Relaxed structures from a DFT study of an adlayer of CH3 on Si-terminated MnP-type RhSi(011) (axes b < a < c)

They can include metastable forms and reference structures, such as a clean host or a free molecule. Learned potentials proposed many of the starting structures, and made any amorphous part.

A slab (C20H60Rh48Si48), relaxed in rev-vdW-DF2 with the first 48 atoms held:
176
Lattice="13.2151 0 0 -5.5688 11.9845 0 0 0 22.5" pbc="T T F"
Si 12.645 1.027 6
Si 5.431 1.414 6
Si 7.949 4.023 6
Si 0.735 4.41 6
Si 3.253 7.019 6
Si 9.255 7.406 6
Si -1.443 10.016 6
Si 4.559 10.403 6
Rh 10.353 0.718 6.726
Rh 1.421 2.201 6.726
Rh 5.657 3.714 6.726
Rh 9.94 5.197 6.726
Rh 0.961 6.71 6.726
Rh 5.244 8.194 6.726
Rh -3.735 9.707 6.726
Rh 0.548 11.19 6.726
Rh 3.475 0.243 6.992
Rh 7.711 1.756 6.992
Rh -1.221 3.239 6.992
Rh 3.015 4.752 6.992
Rh 7.298 6.235 6.992
Rh -1.681 7.748 6.992
Rh 2.602 9.231 6.992
Rh 6.838 10.744 6.992
Si 3.701 2.543 7.718
Si 9.702 2.93 7.718
Si -0.995 5.539 7.718
Si 5.006 5.926 7.718
Si 7.524 8.535 7.718
Si 0.31 8.922 7.718
Si 2.828 11.531 7.718
Si -4.386 11.918 7.718
Si 0.161 2.173 8.795
Si 6.162 2.559 8.795
Si 8.68 5.169 8.795
Si 1.466 5.556 8.795
Si 3.984 8.165 8.795
Si -3.23 8.552 8.795
Si -0.712 11.161 8.795
Si 5.289 11.548 8.795
Rh 6.848 0.35 9.521
Rh 11.084 1.863 9.521
Rh 2.152 3.346 9.521
Rh 6.388 4.859 9.521
Rh -2.544 6.343 9.521
Rh 1.692 7.856 9.521
Rh 5.975 9.339 9.521
Rh -3.004 10.852 9.521
Rh 4.225 1.387 9.718
Rh 8.429 2.917 9.701
Rh 3.728 5.914 9.721
Rh -0.973 8.902 9.737
Rh 7.548 11.908 9.715
Rh -0.459 4.407 9.816
Rh 8.039 7.374 9.805
Rh 3.361 10.377 9.82
Si 9.151 0.722 10.437
Si 1.953 1.071 10.448
Si 4.389 3.728 10.473
Si 10.479 4.043 10.487
Si -0.267 6.733 10.487
Si 5.746 7.047 10.535
Si 8.235 9.731 10.48
Si 1.087 10.021 10.484
Si 5.614 0.373 11.602
Si 11.625 0.718 11.64
Si 6.952 3.778 11.567
Si 9.408 6.219 11.639
Si -2.516 9.744 11.599
Si 0.963 3.348 11.653
Si 2.289 6.765 11.683
Si 4.728 9.296 11.689
Rh 7.636 1.485 12.1
Rh 6.742 10.442 12.132
Rh 3.377 0.03 12.175
Rh 2.988 4.493 12.231
Rh -1.839 7.503 12.253
Rh 8.821 8.421 12.334
Rh 0.752 1.12 12.367
Rh 4.992 2.577 12.37
Rh -1.332 2.965 12.408
Rh 9.264 3.987 12.424
Rh -0.216 10.074 12.359
Rh 0.277 5.516 12.479
Rh 7.144 5.938 12.53
Rh 4.616 7.084 12.537
Rh 2.415 9.012 12.513
Rh 4.087 11.507 12.486
Si 2.758 2.192 13.273
Si 0.348 7.88 13.347
Si 6.623 8.282 13.314
Si 1.766 11.287 13.263
Si -2.002 5.18 13.358
Si 9.98 1.747 13.58
H 7.066 2.279 13.747
Si 5.236 4.694 13.689
C 8.141 2.469 14.076
C -2.921 8.197 14.053
H -3.901 8.83 14.08
H 8.102 3.564 14.191
C -1.996 11.369 14.195
C -0.383 2.537 14.286
H -1.341 10.485 14.32
H 0.522 3.12 14.411
H 5.106 9.957 14.393
C 4.956 11.028 14.381
H -0.154 1.461 14.465
H 1.734 4.548 14.488
C 1.099 5.439 14.464
H 3.903 6.942 14.475
H -2.249 8.921 14.508
C 7.701 5.889 14.599
C 2.787 8.844 14.616
H -2.996 11.099 14.568
H 5.916 11.513 14.601
H 8.544 6.57 14.705
H -3.109 7.379 14.745
H 4.014 0.169 14.811
C 4.333 5.992 14.832
H 1.728 6.276 14.761
H 3.86 8.94 14.767
H 8.034 4.918 14.961
H 2.478 7.883 15.022
H 6.216 0.6 15.081
H 8.129 2.025 15.074
H 5.722 2.55 15.139
H -1.074 2.829 15.071
C 1.292 11.695 15.072
C 2.66 2.183 15.188
H 0.279 5.329 15.181
C -0.005 8.068 15.232
C 6.788 8.677 15.195
H 2.278 9.618 15.194
H 4.233 11.271 15.166
C 5.604 3.63 15.288
C -2.231 5.186 15.265
H 3.501 5.445 15.29
H 6.897 6.22 15.259
H 6.958 9.754 15.313
H -0.247 9.121 15.441
H 1.923 1.442 15.523
C 10.331 1.642 15.486
H 9.982 4.822 15.524
H -0.886 7.472 15.485
H 0.722 10.882 15.542
H 3.632 1.907 15.617
H 2.384 3.159 15.61
H 5.057 6.255 15.617
H 7.664 8.162 15.607
H -1.499 4.51 15.727
H 2.167 11.897 15.708
H 11.28 1.205 15.81
H 6.479 3.997 15.841
H -2.107 6.16 15.752
H 5.908 8.398 15.796
H 10.263 2.668 15.881
H 4.729 3.768 15.937
H 0.798 7.778 15.916
H 9.53 1.062 15.965
H -4.759 11.455 16.139
H -3.199 8.823 16.763
H -1.657 11.477 17.001
C -4.991 11.561 17.212
H 0.495 0.653 17.433
H 7.237 11.105 17.386
C -3.501 8.929 17.816
H 8.766 8.385 17.949
C -2.01 11.597 18.037
H 3.497 0.692 18.247
Si -3.671 10.745 18.285
H -2.737 8.431 18.434
H -1.246 11.168 18.704
C -4.188 10.888 20.09
H 8.06 10.394 20.267
H -4.29 11.941 20.393
H -3.446 10.42 20.755
